Relaxed surfaces of HfN8Y8F2 (R-3m)

Miller indices refer to the conventional cell with roughly a = 3.4 Å, c = 78.3 Å. A slab's termination, or an adsorbate's site, needn't be the most stable one. Unless it was free, the lattice is the bulk crystal's, which may come from another functional.

A (0 1 -1 14) slab (8 F, 4 Hf, 32 N and 32 Y atoms), relaxed in r2SCAN+rVV10:
76
Lattice="3.4268 0 0 0 29.5761 0 0 0 27.4206" pbc="T T F"
F 0 10.269 7.071
Y 1.713 8.957 7.595
N 0 7.608 8.342
Y 1.713 5.803 8.621
N 0 4.259 8.941
Y 1.713 2.52 9.173
N 0 0.824 9.389
Y 1.713 28.752 9.599
F 1.713 9.683 9.764
N 0 26.91 9.867
Hf 1.713 25.455 10.205
Y 1.713 22.162 10.295
N 0 23.943 10.266
N 0 20.488 10.393
Y 1.713 18.758 10.531
Y 0 8.055 10.566
N 0 16.985 10.721
Y 1.713 15.347 10.901
N 1.713 6.493 10.984
N 0 13.458 11.105
Y 0 4.596 11.271
Y 1.713 11.978 11.265
N 1.713 2.922 11.495
F 0 10.321 11.639
Y 0 1.21 11.748
N 1.713 29.04 11.912
Y 0 27.416 12.194
N 1.713 25.594 12.26
Hf 0 23.995 12.52
N 1.713 22.479 12.629
Y 0 20.702 12.74
N 1.713 18.993 12.846
F 0 8.13 12.911
Y 0 17.266 13.063
N 1.713 15.525 13.222
Y 1.713 6.62 13.404
Y 0 13.859 13.508
N 1.713 11.974 13.638
N 0 5.095 13.783
Y 1.713 3.21 13.912
Y 0 10.449 14.016
N 0 1.544 14.199
Y 1.713 29.379 14.358
F 1.713 8.939 14.51
N 0 27.652 14.575
Y 1.713 25.943 14.681
N 0 24.166 14.792
Hf 1.713 22.65 14.9
Y 1.713 19.229 15.227
N 0 21.051 15.16
N 0 17.605 15.509
Y 1.713 15.859 15.672
F 1.713 6.748 15.781
N 0 14.147 15.925
Y 1.713 12.473 16.15
Y 0 5.091 16.156
N 1.713 3.611 16.315
N 0 10.576 16.436
Y 0 1.722 16.519
N 1.713 0.084 16.699
Y 1.713 9.014 16.855
Y 0 27.887 16.889
N 1.713 26.157 17.027
Y 0 24.483 17.126
Hf 0 21.19 17.216
N 1.713 22.702 17.155
N 1.713 19.735 17.554
F 0 7.386 17.657
Y 0 17.893 17.822
N 1.713 16.245 18.032
Y 0 14.549 18.247
N 1.713 12.81 18.479
Y 0 11.266 18.799
N 1.713 9.46 19.079
Y 0 8.112 19.826
F 1.713 6.8 20.349
